Relaxed structures: Pca21 ZrO2(100) on I-42d SiO2(110)

1 cell of ZrO2(100) on 1 of SiO2(110), with [001] along [1-11]; the film is strained by +1.7% and −3.7% in the plane and +0.9% along its normal. The learned potential PET-MAD placed the film on the substrate, for up to three pairs of terminations. DFT then relaxed up to 6 Å on each side of the interface, with the rest of the substrate held and the rest of the film rigid, and the same atoms of each slab alone.

The strained slab of Pca21 ZrO2(100) alone (28 O and 14 Zr atoms), relaxed in r2SCAN+rVV10:
42
Lattice="5.025 0 0 -0.2748 5.0174 0 0 0 32" pbc="T T F"
O 2.927 1.959 6.958
O 0.076 4.444 7.164
Zr 1.58 3.155 7.829
Zr 4.158 0.742 8.073
O 2.356 4.663 8.781
O 0.396 2.095 9.043
O 2.902 2.054 9.565
O -0.253 4.749 9.92
Zr 1.709 0.732 10.55
Zr 4.094 3.112 10.846
O 2.275 4.117 11.404
O 0.398 1.77 11.847
O 2.904 1.753 12.172
O 4.738 4.098 12.659
Zr 1.614 3.099 13.173
Zr 4.225 0.769 13.505
O 2.16 4.821 14.064
O 0.388 2.151 14.593
O 2.901 2.153 14.768
O 4.673 4.82 15.295
Zr 1.712 0.767 15.854
Zr 4.127 3.1 16.189
O 2.228 4.099 16.703
O 0.405 1.752 17.239
O 2.918 1.751 17.442
O 4.738 4.098 17.98
Zr 1.614 3.099 18.494
Zr 4.225 0.769 18.826
O 2.16 4.821 19.385
O 0.375 2.146 19.859
O 2.883 2.145 20.168
O 4.747 4.787 20.57
Zr 1.686 0.759 21.215
Zr 4.103 3.138 21.498
O 2.451 4.291 22.144
O 0.379 1.842 22.416
O 2.884 1.877 22.974
O -0.009 4.262 23.212
Zr 1.516 3.147 23.936
Zr 4.196 0.697 24.026
O 2.637 4.459 24.927
O 0.369 1.895 25.046
